Relaxed point defects in Sr2AsClO4 (Pbcm)

Each is one defect in a periodic cell, named by the atoms that it adds and removes. Nearby atoms may have rearranged, and its site needn't be the most stable one. Unless it was free, the lattice is the bulk crystal's, which may come from another functional.

O in place of one As atom (As7Cl8O33Sr16, charge -3), loosely relaxed in r2SCAN:
64
Lattice="6.5701 -7.4843 0 -6.5701 -7.4843 0 0 0 -11.4947" pbc="T T T"
As 0.931 -5.628 -11.488
Sr 4.324 -5.617 -11.49
As -0.807 -1.881 -11.47
Sr -4.081 -9.272 -11.45
O 1.322 -13.197 -11.22
O 2.071 -11.92 -11.234
O 1.89 -4.273 -11.155
O 4.652 -8.14 -11.146
O -1.749 -8.013 -11.099
O 0.248 -9.569 -10.176
O -0.096 -5.766 -10.126
O 0.194 -2.019 -10.097
O -0.844 -13.088 -9.678
Sr 0.806 -11.773 -8.915
Cl 3.391 -9.933 -8.652
Sr 5.519 -7.615 -8.656
Cl -3.229 -9.783 -8.568
Sr -0.739 -7.73 -8.631
Cl -3.195 -6.122 -8.609
Sr 0.913 -3.951 -8.606
Cl 2.772 -6.388 -8.431
O -0.117 -13.343 -7.059
O 0.167 -9.568 -7.128
O -0.177 -5.762 -7.094
O 0.198 -1.984 -7.074
O 1.96 -11.804 -6.118
O -1.824 -8.05 -6.052
O 1.847 -4.287 -6.094
O 4.666 -8.04 -6.034
As 0.928 -13.102 -5.751
As -0.827 -9.394 -5.756
Sr 2.45 -9.397 -5.846
Sr -2.421 -5.619 -5.751
As 0.857 -5.62 -5.744
Sr 4.15 -5.615 -5.735
As -0.832 -1.837 -5.728
Sr -4.122 -9.326 -5.626
O -1.896 -10.676 -5.441
O -4.609 -6.921 -5.415
O 1.862 -6.941 -5.388
O -1.82 -3.189 -5.439
O -0.092 -12.848 -4.428
O 0.204 -9.242 -4.411
O -0.182 -5.488 -4.397
O 0.161 -1.664 -4.354
Cl 2.732 -4.792 -3.047
Cl 3.349 -8.928 -2.911
Sr 0.915 -7.289 -2.877
Cl -3.2 -5.093 -2.92
Sr -0.728 -3.519 -2.858
Sr -1.055 -11.089 -2.83
Cl -3.167 -8.744 -2.82
Sr -5.796 -6.953 -2.56
O -0.858 -13.095 -1.82
O 0.194 -9.217 -1.382
O -0.103 -5.493 -1.353
O 0.241 -1.686 -1.306
O -4.457 -6.816 -0.377
O -1.76 -3.233 -0.369
O -1.922 -10.584 -0.339
O 1.901 -6.973 -0.332
Sr 2.485 -9.476 -0.033
As -0.805 -9.367 -0.008
Sr -2.368 -5.623 -0.01

O in place of one As atom (As7Cl8O33Sr16, charge +2, atomic moments summing to 0.8 μB), loosely relaxed in r2SCAN:
64
Lattice="6.5701 -7.4843 0 -6.5701 -7.4843 0 0 0 -11.4947" pbc="T T T"
Sr -2.415 -5.605 -11.47
As -0.848 -1.85 -11.452
O 0.933 -12.962 -11.356
Sr -4.135 -9.38 -11.427
Sr 2.459 -9.264 -11.429
Sr 4.138 -5.576 -11.251
O -1.9 -8.078 -11.216
O 1.907 -4.287 -11.155
O 4.731 -8.006 -11.078
O 1.873 -11.931 -11.017
O 0.04 -13.179 -10.229
O 0.176 -9.51 -10.152
O -0.119 -5.795 -10.131
O 0.185 -2.055 -10.108
Sr 0.974 -11.397 -8.583
Cl -3.145 -9.917 -8.624
Cl 3.416 -9.835 -8.635
Sr 5.768 -7.766 -8.58
Sr -0.872 -7.704 -8.617
Cl 3.18 -6.203 -8.594
Cl -3.337 -6.099 -8.64
Sr 0.901 -3.996 -8.563
O -0.08 -13.227 -7.157
O 0.182 -9.476 -7.107
O 0.189 -2.043 -7.07
O -0.026 -5.847 -7.021
O 1.937 -11.731 -6.11
O -1.885 -8.007 -6.103
O 4.742 -7.997 -6.092
Sr 4.215 -5.515 -5.981
O 1.928 -4.253 -6.003
As 0.917 -13.04 -5.771
Sr -4.117 -9.293 -5.762
As -0.856 -9.308 -5.769
Sr 2.472 -9.282 -5.779
Sr -2.405 -5.573 -5.744
As -0.84 -1.844 -5.72
As 0.934 -5.578 -5.638
O -1.863 -10.628 -5.4
O -4.677 -6.886 -5.393
O -1.87 -3.146 -5.38
O 2.023 -6.808 -5.147
O -0.115 -12.829 -4.433
O 0.149 -9.128 -4.403
O -0.138 -5.398 -4.325
O 0.155 -1.663 -4.35
Cl 3.872 -6.129 -3.054
Sr -0.914 -10.905 -2.955
Sr -5.771 -7.217 -2.896
Cl 3.179 -9.128 -2.839
Cl -3.346 -9.047 -2.817
Sr 0.746 -7.29 -2.831
Cl -3.37 -5.208 -2.806
Sr -0.912 -3.478 -2.846
O 5.153 -5.881 -2.04
O 0.173 -9.225 -1.366
O -0.152 -5.408 -1.343
O 0.17 -1.664 -1.314
O -1.814 -10.741 -0.369
O 1.916 -6.884 -0.403
O -1.893 -3.147 -0.3
O -4.957 -6.652 -0.25
As -0.851 -9.385 -0.011
As 0.88 -5.595 -0.001

O in place of one As atom (As7Cl8O33Sr16, charge -2, atomic moments summing to 0.9 μB), loosely relaxed in r2SCAN:
64
Lattice="6.5701 -7.4843 0 -6.5701 -7.4843 0 0 0 -11.4947" pbc="T T T"
Sr -4.107 -9.293 -11.457
As -0.83 -1.873 -11.475
O 1.9 -4.267 -11.159
O 2.033 -11.953 -11.149
O 4.647 -8.116 -11.149
O -1.803 -8.006 -11.132
O 0.215 -9.539 -10.183
O -0.092 -5.772 -10.134
O 0.176 -2.02 -10.107
O -0.643 -13.14 -9.801
Sr 0.826 -11.664 -8.829
Cl 3.337 -9.876 -8.67
Cl -3.233 -9.764 -8.589
Sr -0.799 -7.718 -8.629
Sr 5.57 -7.649 -8.646
Cl -3.237 -6.081 -8.61
Sr 0.91 -3.949 -8.608
Cl 2.943 -6.225 -8.496
O -0.145 -13.311 -7.078
O 0.15 -9.558 -7.137
O -0.183 -5.751 -7.106
O 0.184 -1.987 -7.082
O 1.913 -11.792 -6.089
O -1.839 -8.04 -6.057
O 4.661 -8.04 -6.053
O 1.837 -4.278 -6.066
As -0.843 -9.384 -5.762
Sr 2.439 -9.388 -5.83
As 0.884 -13.097 -5.749
Sr -4.131 -9.323 -5.66
Sr -2.444 -5.614 -5.746
As 0.841 -5.614 -5.748
Sr 4.123 -5.613 -5.745
As -0.846 -1.841 -5.734
O -1.904 -10.671 -5.443
O -4.654 -6.916 -5.408
O 1.842 -6.946 -5.43
O -1.837 -3.189 -5.439
O -0.146 -12.887 -4.42
O 0.186 -9.237 -4.414
O -0.183 -5.479 -4.39
O 0.146 -1.663 -4.358
Cl 2.922 -4.981 -3.001
Cl 3.34 -8.942 -2.905
Sr 0.911 -7.278 -2.887
Cl -3.24 -5.137 -2.883
Sr -0.791 -3.511 -2.865
Sr -1.005 -11.063 -2.849
Cl -3.231 -8.82 -2.823
Sr -5.751 -7.042 -2.661
O -0.658 -13.057 -1.703
O 0.174 -9.203 -1.387
O -0.096 -5.465 -1.357
O 0.217 -1.684 -1.313
O -1.799 -3.218 -0.361
O -1.927 -10.591 -0.343
O 1.908 -6.961 -0.338
O -4.537 -6.748 -0.343
O 1.207 -13.092 0.001
Sr 2.467 -9.416 -0.036
As -0.834 -9.349 -0.02
Sr -2.352 -5.611 0.001
As 0.935 -5.617 0.001
Sr 4.319 -5.613 -0.001

Cl in place of one Sr atom (As8Cl9O32Sr15, charge +1), loosely relaxed in r2SCAN:
64
Lattice="6.5701 -7.4843 0 -6.5701 -7.4843 0 0 0 -11.4947" pbc="T T T"
As -0.879 -9.484 -11.461
Sr -4.13 -9.356 -11.462
O -4.815 -6.911 -11.488
As 0.947 -12.929 -11.447
O 2.036 -11.691 -11.369
Sr 2.514 -9.32 -11.379
Sr -2.395 -5.606 -11.429
O 1.846 -4.303 -11.198
O -1.788 -8.11 -11.078
O 4.833 -7.948 -11.134
O -0.15 -5.802 -10.127
O 0.208 -2.033 -10.133
O 0.09 -9.82 -10.042
O -0.167 -12.785 -9.941
Cl 0.045 -11.523 -8.666
Cl -3.249 -9.811 -8.626
Cl 3.464 -9.747 -8.63
Sr 5.684 -7.789 -8.618
Sr -0.914 -7.741 -8.608
Cl -3.253 -6.023 -8.618
Cl 3.289 -6.029 -8.631
Sr 0.882 -3.988 -8.62
O -0.141 -12.858 -7.325
O 0.096 -9.76 -7.188
O -0.156 -5.797 -7.11
O 0.199 -2.039 -7.114
O -1.813 -8.09 -6.144
O 4.826 -7.955 -6.111
O 1.847 -4.302 -6.052
O 2.021 -11.701 -5.881
Sr 2.492 -9.33 -5.88
As 0.925 -12.938 -5.823
As -0.876 -9.455 -5.784
Sr -4.127 -9.354 -5.783
Sr -2.412 -5.607 -5.797
Sr 4.051 -5.609 -5.753
As -0.806 -1.847 -5.751
O -4.824 -6.916 -5.712
As 0.836 -5.627 -5.736
O -1.941 -10.703 -5.375
O 1.857 -6.948 -5.424
O -1.848 -3.141 -5.427
O -0.198 -12.915 -4.551
O 0.183 -9.268 -4.466
O -0.183 -5.482 -4.378
O 0.2 -1.703 -4.382
Sr -0.919 -10.994 -2.889
Cl 3.312 -8.979 -2.873
Cl -3.261 -8.908 -2.868
Sr -5.753 -7.264 -2.903
Sr 0.888 -7.321 -2.877
Cl -3.361 -5.348 -2.858
Cl 3.294 -5.273 -2.88
Sr -0.94 -3.523 -2.875
O -0.187 -5.487 -1.365
O 0.206 -1.686 -1.372
O 0.201 -9.293 -1.26
O -0.186 -12.919 -1.208
O -1.95 -10.717 -0.383
O 1.856 -6.952 -0.326
O -1.834 -3.136 -0.322
As 0.836 -5.63 -0.011
Sr 4.043 -5.619 -0.016
As -0.795 -1.838 -0.001

Cl in place of one Sr atom (As8Cl9O32Sr15, charge -1), loosely relaxed in r2SCAN:
64
Lattice="6.5701 -7.4843 0 -6.5701 -7.4843 0 0 0 -11.4947" pbc="T T T"
Sr 2.543 -9.405 -11.468
Sr -4.157 -9.325 -11.474
As 0.95 -5.558 -11.474
Sr 4.141 -5.621 -11.452
As -0.836 -1.873 -11.48
As 0.799 -13.056 -11.437
O -1.777 -8.006 -11.171
O 1.686 -11.667 -11.106
O 4.754 -8.01 -11.128
O 2.01 -4.282 -11.044
O -0.252 -13.171 -10.076
O 0.124 -9.444 -10.069
O -0.031 -5.77 -10.114
O 0.185 -2.038 -10.116
Sr -0.959 -7.548 -8.655
Sr 0.912 -11.439 -8.604
Cl -3.199 -9.735 -8.645
Cl 3.336 -9.738 -8.586
Sr 5.717 -7.678 -8.629
Cl 3.257 -6.032 -8.56
Sr 0.916 -3.957 -8.636
Cl -3.494 -6.093 -8.486
O -0.151 -13.237 -7.066
O 0.159 -9.43 -7.12
O -0.179 -5.719 -7.096
O 0.154 -2.004 -7.089
O -1.9 -8.001 -6.054
O 4.684 -8.018 -6.053
O 1.843 -11.737 -5.965
O 1.86 -4.265 -6.039
Sr -4.146 -9.314 -5.786
As -0.863 -9.311 -5.763
Sr 2.426 -9.308 -5.769
Sr -2.466 -5.583 -5.756
Sr 4.117 -5.595 -5.756
As 0.846 -13.082 -5.695
As 0.833 -5.58 -5.729
As -0.875 -1.86 -5.733
O -1.859 -10.657 -5.474
O 1.85 -6.901 -5.416
O -1.897 -3.181 -5.446
O -4.708 -6.907 -5.339
O 0.122 -9.157 -4.378
O -0.188 -5.445 -4.376
O 0.116 -1.696 -4.362
O -0.185 -12.937 -4.346
Sr -0.917 -11.01 -2.9
Cl -3.495 -9.321 -2.932
Cl 3.219 -9.107 -2.896
Cl 3.41 -5.421 -2.879
Sr -5.739 -7.267 -2.789
Sr 0.927 -7.21 -2.83
Cl -3.188 -5.442 -2.788
Sr -0.909 -3.529 -2.776
O 0.243 -5.219 -1.469
O 0.216 -9.228 -1.364
O -0.195 -12.867 -1.336
O 0.184 -1.723 -1.348
Cl -2.201 -6.888 -1.081
O -1.862 -3.148 -0.355
O -1.875 -10.638 -0.318
O 1.91 -6.944 -0.29
O -4.976 -7.016 -0.237
As -0.759 -9.424 -0.005

Cl in place of one Sr atom (As8Cl9O32Sr15, charge -3), loosely relaxed in r2SCAN:
64
Lattice="6.5701 -7.4843 0 -6.5701 -7.4843 0 0 0 -11.4947" pbc="T T T"
Sr -4.091 -9.261 -11.404
O 1.809 -11.712 -11.2
O -1.882 -8.087 -11.186
O 4.81 -7.974 -11.226
O 1.923 -4.294 -11.205
O -0.184 -13.168 -10.21
O 0.177 -9.52 -10.175
O 0.167 -2.075 -10.183
O 0.139 -6 -10.14
Sr -1.139 -7.603 -8.805
Sr 1.03 -11.461 -8.719
Cl -2.989 -10.214 -8.66
Cl 3.047 -9.26 -8.652
Sr 5.819 -7.66 -8.695
Sr 0.752 -4.068 -8.702
Cl -4.355 -7.279 -8.566
Cl 3.338 -6.011 -8.623
Cl -2.296 -4.782 -8.62
O 0.152 -9.492 -7.175
O -0.209 -13.164 -7.119
O -0.032 -5.947 -7.105
O 0.113 -2.097 -7.136
O 1.886 -11.774 -6.161
O -1.92 -8.028 -6.17
O 4.74 -8.022 -6.057
O 1.871 -4.297 -6.071
Sr -4.15 -9.298 -5.959
As 0.842 -13.06 -5.782
As -0.871 -9.325 -5.836
Sr 2.443 -9.33 -5.802
Sr -2.432 -5.595 -5.819
Sr 4.147 -5.57 -5.817
As 0.909 -5.655 -5.738
As -0.856 -1.893 -5.748
O -1.88 -10.638 -5.466
O -4.752 -6.912 -5.42
O -1.906 -3.182 -5.418
O 1.972 -6.919 -5.336
O 0.136 -9.138 -4.465
O -0.162 -12.877 -4.419
O -0.156 -5.488 -4.415
O 0.181 -1.756 -4.408
Cl -3.449 -5.13 -3.05
Cl -3.265 -8.976 -2.972
Sr -0.892 -10.957 -2.908
Cl 3.332 -8.947 -2.944
Sr 0.941 -7.26 -2.878
Sr -5.648 -7.249 -2.88
Cl 3.338 -5.226 -2.934
Sr -0.974 -3.616 -2.789
O 0.032 -5.435 -1.463
O -0.148 -12.863 -1.441
O 0.188 -9.174 -1.402
O 0.227 -1.75 -1.421
O 2.026 -6.935 -0.479
O -1.839 -10.673 -0.44
O -4.872 -6.991 -0.429
O -1.879 -3.111 -0.437
As 0.875 -13.057 -0.071
As 0.96 -5.659 -0.069
As -0.816 -1.863 -0.072
As -0.836 -9.358 -0.036
Sr 2.506 -9.384 -0.049
Sr 4.175 -5.568 -0.003

Cl in place of one Sr atom (As8Cl9O32Sr15, charge -2, atomic moments summing to 0.8 μB), relaxed in r2SCAN:
64
Lattice="6.5701 -7.4843 0 -6.5701 -7.4843 0 0 0 -11.4947" pbc="T T T"
Sr -4.051 -9.259 -11.484
O 1.713 -11.639 -11.22
O -1.862 -8.065 -11.171
O 4.818 -7.982 -11.2
O 1.954 -4.275 -11.195
O -0.159 -13.205 -10.176
O 0.229 -9.413 -10.179
O 0.216 -2.054 -10.178
O 0.062 -5.842 -10.119
Sr -1.013 -7.603 -8.796
Sr 0.808 -11.35 -8.723
Sr 5.818 -7.674 -8.692
Cl -3.009 -5.219 -8.691
Sr 0.938 -4.001 -8.703
Cl -2.841 -10.397 -8.638
Cl 3.322 -9.63 -8.645
Cl -4.165 -7.632 -8.64
Cl 3.231 -6.232 -8.633
O -0.18 -13.185 -7.156
O 0.172 -9.404 -7.173
O -0.163 -5.762 -7.14
O 0.164 -2.064 -7.138
O 1.829 -11.72 -6.107
O -1.904 -8.003 -6.137
O 4.756 -8.011 -6.078
O 1.867 -4.282 -6.107
As 0.831 -13.051 -5.787
Sr -4.117 -9.325 -5.85
As -0.846 -9.294 -5.813
Sr 2.458 -9.313 -5.794
As 0.846 -5.599 -5.78
Sr 4.127 -5.574 -5.832
As -0.835 -1.877 -5.764
Sr -2.466 -5.582 -5.726
O -1.832 -10.634 -5.475
O -4.731 -6.897 -5.483
O -1.89 -3.173 -5.475
O 1.883 -6.901 -5.449
O -0.192 -12.927 -4.431
O 0.163 -9.13 -4.446
O -0.176 -5.454 -4.423
O 0.185 -1.751 -4.409
Cl -3.227 -8.947 -2.956
Cl -3.497 -5.074 -3.017
Sr -0.846 -10.975 -2.898
Cl 3.366 -8.881 -2.947
Sr -5.652 -7.24 -2.871
Sr 0.939 -7.215 -2.88
Cl 3.314 -5.19 -2.945
Sr -0.977 -3.583 -2.781
O 0.035 -5.387 -1.463
O -0.18 -12.911 -1.419
O 0.208 -9.146 -1.417
O 0.242 -1.725 -1.414
O -1.778 -10.664 -0.407
O -4.821 -6.951 -0.404
O 1.972 -6.914 -0.412
O -1.845 -3.112 -0.41
As 0.87 -13.048 -0.06
Sr 2.532 -9.369 -0.062
As 0.932 -5.602 -0.05
As -0.788 -1.855 -0.057
As -0.801 -9.316 -0.045
Sr 4.171 -5.577 -0.007

Cl in place of one As atom (As7Cl9O32Sr16, charge +2), loosely relaxed in r2SCAN:
64
Lattice="6.5701 -7.4843 0 -6.5701 -7.4843 0 0 0 -11.4947" pbc="T T T"
Sr 2.486 -9.244 -11.488
As -0.822 -1.843 -11.47
O 1.712 -11.924 -11.355
O -1.871 -8.078 -11.21
O 1.873 -4.305 -11.162
O 4.773 -7.969 -11.141
O 0.026 -13.203 -10.317
O 0.2 -9.552 -10.16
O -0.157 -5.79 -10.138
O 0.201 -2.009 -10.119
Cl -3.226 -9.762 -8.657
Cl 3.353 -5.972 -8.656
Cl -3.393 -5.947 -8.723
Cl 3.301 -9.76 -8.644
Sr -0.935 -7.698 -8.624
Sr 0.909 -3.987 -8.598
Sr 0.872 -11.343 -8.468
Sr 5.635 -7.801 -8.533
O -0.179 -13.245 -7.128
O 0.165 -9.443 -7.103
O -0.18 -5.782 -7.109
O 0.134 -2.085 -7.106
O 1.826 -11.765 -6.06
O 4.72 -8.057 -6.059
O -1.917 -8.019 -6.112
O 1.859 -4.305 -6.087
Sr -4.124 -9.38 -5.794
As -0.872 -9.303 -5.758
As 0.819 -13.096 -5.748
Sr 2.446 -9.329 -5.7
Sr -2.475 -5.612 -5.746
As 0.832 -5.614 -5.746
Sr 4.096 -5.612 -5.746
As -0.867 -1.92 -5.737
O -1.851 -10.655 -5.438
O -4.743 -6.941 -5.433
O 1.864 -6.918 -5.404
O -1.909 -3.207 -5.387
O -0.181 -12.951 -4.367
O 0.128 -9.136 -4.39
O -0.183 -5.449 -4.385
O 0.169 -1.78 -4.391
Sr -0.937 -10.906 -2.964
Sr -5.696 -7.364 -3.025
Sr 0.908 -7.24 -2.896
Sr -0.932 -3.528 -2.871
Cl -3.267 -8.944 -2.849
Cl 3.346 -8.947 -2.838
Cl -3.394 -5.273 -2.77
Cl 3.344 -5.245 -2.839
O 0.201 -9.214 -1.375
O -0.161 -5.444 -1.355
O 0.196 -1.669 -1.335
O 0.024 -12.991 -1.179
O -1.796 -10.738 -0.353
O 1.879 -6.919 -0.334
O -1.87 -3.149 -0.281
O -4.854 -6.781 -0.144
Cl 0.875 -13.096 -0.002
Sr -4.085 -9.465 -0.007
As -0.82 -9.381 -0.023
Sr -2.315 -5.612 0
As 0.853 -5.615 0
Sr 4.033 -5.611 -0.003

Cl in place of one As atom (As7Cl9O32Sr16, charge -2), loosely relaxed in r2SCAN:
64
Lattice="6.5701 -7.4843 0 -6.5701 -7.4843 0 0 0 -11.4947" pbc="T T T"
As -0.859 -1.921 -11.458
O 1.865 -4.308 -11.186
O 4.662 -8.121 -11.113
O -1.749 -8.039 -11.135
Cl 0.94 -13.618 -10.968
O 1.754 -12.181 -10.952
O 0.24 -9.556 -10.154
O -0.113 -5.794 -10.119
O 0.168 -2.039 -10.103
O -0.49 -13.025 -9.902
Sr 0.826 -11.503 -8.632
Cl 3.309 -9.796 -8.628
Cl -3.253 -9.727 -8.61
Sr -0.837 -7.72 -8.639
Sr 5.605 -7.646 -8.637
Cl -3.191 -6.01 -8.584
Sr 0.92 -3.963 -8.629
Cl 3.089 -6.109 -8.522
O -0.147 -13.317 -7.114
O 0.169 -9.514 -7.115
O -0.161 -5.778 -7.122
O 0.169 -1.995 -7.106
O 1.891 -11.793 -6.133
O 4.678 -8.044 -6.055
O 1.837 -4.291 -6.078
O -1.844 -8.042 -6.05
As 0.886 -13.12 -5.778
Sr 2.451 -9.393 -5.755
As 0.847 -5.63 -5.756
As -0.841 -9.375 -5.745
Sr -4.122 -9.346 -5.671
Sr -2.442 -5.624 -5.743
Sr 4.121 -5.627 -5.693
As -0.84 -1.857 -5.74
O -1.881 -10.688 -5.481
O -4.644 -6.932 -5.46
O 1.86 -6.953 -5.434
O -1.842 -3.195 -5.44
O -0.144 -12.91 -4.459
O 0.191 -9.241 -4.401
O -0.193 -5.507 -4.409
O 0.163 -1.697 -4.375
Cl 2.786 -4.898 -2.995
Cl 3.359 -8.89 -2.877
Cl -3.142 -8.836 -2.91
Sr 0.876 -7.301 -2.873
Cl -3.303 -5.038 -2.931
Sr -0.789 -3.547 -2.874
Sr -0.997 -11.126 -2.841
Sr -5.802 -7.073 -2.656
O -0.783 -13.13 -1.799
O 0.221 -9.269 -1.368
O -0.161 -5.51 -1.349
O 0.153 -1.769 -1.322
O -4.409 -6.996 -0.548
O -1.891 -10.637 -0.332
O 1.869 -6.992 -0.342
O -1.878 -3.246 -0.294
Sr -4.076 -9.354 -0.067
Sr 4.271 -5.643 -0.096
As -0.8 -9.393 -0.007
Sr 2.451 -9.437 -0.013
Sr -2.47 -5.687 -0.049
As 0.885 -5.651 -0.001

Cl in place of one As atom (As7Cl9O32Sr16, charge -4), loosely relaxed in r2SCAN:
64
Lattice="6.5701 -7.4843 0 -6.5701 -7.4843 0 0 0 -11.4947" pbc="T T T"
Sr -2.719 -5.531 -11.476
O 1.852 -4.287 -11.178
O 4.674 -8.145 -11.126
O -1.794 -8.004 -11.133
Cl 0.704 -13.965 -10.877
O 2.241 -11.512 -10.893
O 0.194 -9.472 -10.143
O -0.123 -5.762 -10.106
O 0.135 -2.142 -10.103
O -0.75 -13.125 -9.814
Sr 0.966 -11.63 -9
Sr -0.817 -7.709 -8.666
Sr 5.612 -7.672 -8.669
Cl -3.245 -9.762 -8.576
Sr 0.92 -3.964 -8.63
Cl 3.427 -9.723 -8.492
Cl -3.189 -6.104 -8.513
Cl 2.982 -6.171 -8.446
O -0.102 -13.316 -7.132
O 0.202 -9.5 -7.129
O -0.141 -5.77 -7.106
O 0.205 -1.984 -7.073
O 1.975 -11.779 -6.147
O -1.82 -8.031 -6.056
O 1.85 -4.267 -6.074
O 4.724 -8.008 -5.984
As 0.935 -13.08 -5.815
As -0.81 -9.366 -5.77
Sr 2.47 -9.383 -5.778
Sr -4.101 -9.317 -5.656
Sr -2.416 -5.61 -5.739
As 0.873 -5.612 -5.744
Sr 4.18 -5.606 -5.7
As -0.805 -1.833 -5.71
O -1.866 -10.666 -5.485
O -4.616 -6.911 -5.47
O 1.891 -6.924 -5.399
O -1.801 -3.177 -5.415
O -0.08 -12.829 -4.488
O 0.208 -9.226 -4.413
O -0.182 -5.499 -4.407
O 0.208 -1.687 -4.349
Cl -3.308 -5.017 -2.977
Cl 2.702 -4.748 -3.03
Cl -3.072 -8.76 -2.937
Cl 3.371 -8.821 -2.941
Sr -1.001 -11.072 -2.839
Sr 0.881 -7.274 -2.848
Sr -0.767 -3.528 -2.839
Sr -5.8 -7 -2.579
O -0.942 -13.134 -1.934
O 0.174 -9.192 -1.396
O -0.175 -5.486 -1.371
O 0.241 -1.712 -1.336
O -4.446 -7.106 -0.54
O -1.758 -3.217 -0.485
O 1.849 -6.927 -0.367
O -1.866 -10.617 -0.345
Sr 4.254 -5.658 -0.112
Sr 2.501 -9.414 -0.034
Sr -4.062 -9.34 -0.03
As -0.814 -9.332 -0.012
As 0.842 -5.611 -0.008
As -0.81 -1.904 -0.005

Cl in place of one As atom (As7Cl9O32Sr16, charge -6), loosely relaxed in r2SCAN:
64
Lattice="6.5701 -7.4843 0 -6.5701 -7.4843 0 0 0 -11.4947" pbc="T T T"
As 0.867 -5.619 -11.493
Sr 4.246 -5.45 -11.483
As -0.846 -1.9 -11.475
Sr -3.999 -9.331 -11.358
Sr -2.739 -5.831 -11.427
O 4.683 -8.087 -11.164
O 1.84 -4.289 -11.075
O 2.091 -11.733 -10.843
O -2.11 -8.091 -10.487
O 0.238 -9.284 -10.316
O -0.177 -5.765 -10.149
O 0.132 -2.025 -10.076
O -1.135 -13.022 -9.543
Sr 0.509 -11.524 -9.041
Sr -0.738 -7.711 -8.651
Sr 5.477 -7.605 -8.671
Sr 0.794 -3.985 -8.63
Cl 3.523 -9.976 -8.532
Cl -3.263 -10.149 -8.45
Cl 2.606 -6.553 -8.355
Cl -3.359 -6.139 -8.383
O 0.213 -9.612 -7.208
O 0.214 -2.008 -7.098
O -0.092 -13.292 -7.05
O -0.209 -5.72 -7.025
O -1.797 -8.094 -6.19
O 4.739 -8.045 -6.05
O 1.848 -4.306 -6.009
O 1.959 -11.786 -5.91
As -0.807 -9.435 -5.85
Sr 2.476 -9.391 -5.849
Sr -4.088 -9.35 -5.754
As 0.909 -13.1 -5.699
Sr -2.438 -5.671 -5.675
As 0.843 -5.629 -5.683
Sr 4.159 -5.628 -5.674
As -0.8 -1.877 -5.738
O -1.845 -10.739 -5.576
O -1.809 -3.213 -5.464
O 1.851 -6.953 -5.352
O -4.647 -6.947 -5.376
O 0.233 -9.247 -4.53
O -0.144 -12.92 -4.385
O 0.226 -1.764 -4.385
O -0.196 -5.504 -4.34
Cl -2.931 -8.794 -3.215
Cl 3.662 -8.701 -3.055
Cl 2.936 -4.902 -3.002
Cl -3.275 -4.99 -2.938
Sr 0.942 -7.401 -2.785
Sr -0.819 -3.529 -2.805
Sr -0.738 -10.961 -2.697
Sr -5.622 -7.157 -2.554
O -0.722 -13.153 -1.693
O 0.731 -9.428 -1.697
O -0.078 -5.429 -1.396
O 0.182 -1.78 -1.334
O -4.249 -7.306 -0.765
Cl 0.702 -12.381 -0.512
O -1.786 -10.307 -0.496
O 1.932 -6.892 -0.328
O -1.803 -3.25 -0.349
As -0.863 -8.798 -0.175
Sr 2.407 -9.468 -0.058

Cl in place of one As atom (As7Cl9O32Sr16, charge -1, atomic moments summing to 0.8 μB), loosely relaxed in r2SCAN:
64
Lattice="6.5701 -7.4843 0 -6.5701 -7.4843 0 0 0 -11.4947" pbc="T T T"
Sr 2.458 -9.367 -11.491
As -0.859 -1.905 -11.471
O -1.781 -8.043 -11.155
O 1.857 -4.291 -11.19
Cl 0.867 -13.586 -11.092
O 4.682 -8.082 -11.133
O 1.708 -12.226 -10.981
O 0.227 -9.547 -10.154
O -0.146 -5.775 -10.131
O 0.168 -2.023 -10.116
O -0.466 -13.012 -9.971
Sr 0.816 -11.49 -8.614
Cl -3.228 -9.767 -8.624
Cl 3.312 -9.819 -8.637
Sr -0.862 -7.712 -8.634
Sr 5.617 -7.653 -8.636
Cl -3.281 -6.063 -8.597
Cl 3.096 -6.11 -8.567
Sr 0.904 -3.958 -8.63
O -0.175 -13.299 -7.084
O 0.168 -9.504 -7.108
O -0.178 -5.767 -7.117
O 0.167 -1.998 -7.119
O 1.85 -11.791 -6.082
O 4.679 -8.047 -6.073
O 1.84 -4.293 -6.064
O -1.854 -8.041 -6.045
Sr 2.45 -9.382 -5.755
Sr -2.46 -5.619 -5.754
As 0.834 -5.623 -5.754
As -0.845 -1.863 -5.755
As 0.849 -13.12 -5.737
Sr -4.119 -9.351 -5.722
As -0.844 -9.37 -5.739
Sr 4.103 -5.624 -5.732
O -1.868 -10.692 -5.462
O -4.682 -6.934 -5.416
O 1.846 -6.948 -5.431
O -1.851 -3.196 -5.445
O -0.176 -12.948 -4.394
O 0.18 -9.238 -4.384
O -0.186 -5.484 -4.393
O 0.162 -1.71 -4.389
Cl -3.16 -8.915 -2.914
Cl 3.361 -8.897 -2.871
Sr 0.889 -7.283 -2.877
Cl -3.337 -5.056 -2.935
Cl 3.076 -5.085 -2.924
Sr -0.856 -3.527 -2.883
Sr -0.898 -11.082 -2.838
Sr -5.664 -7.2 -2.768
O -0.489 -13.136 -1.563
O 0.222 -9.254 -1.365
O -0.164 -5.483 -1.365
O 0.153 -1.763 -1.338
O -4.472 -6.948 -0.601
O -1.875 -10.647 -0.359
O 1.862 -6.96 -0.33
O -1.894 -3.221 -0.292
Sr -2.477 -5.674 -0.056
As -0.807 -9.385 -0.008
Sr -4.087 -9.341 -0.047
As 0.861 -5.626 -0.004
Sr 4.196 -5.61 -0.011
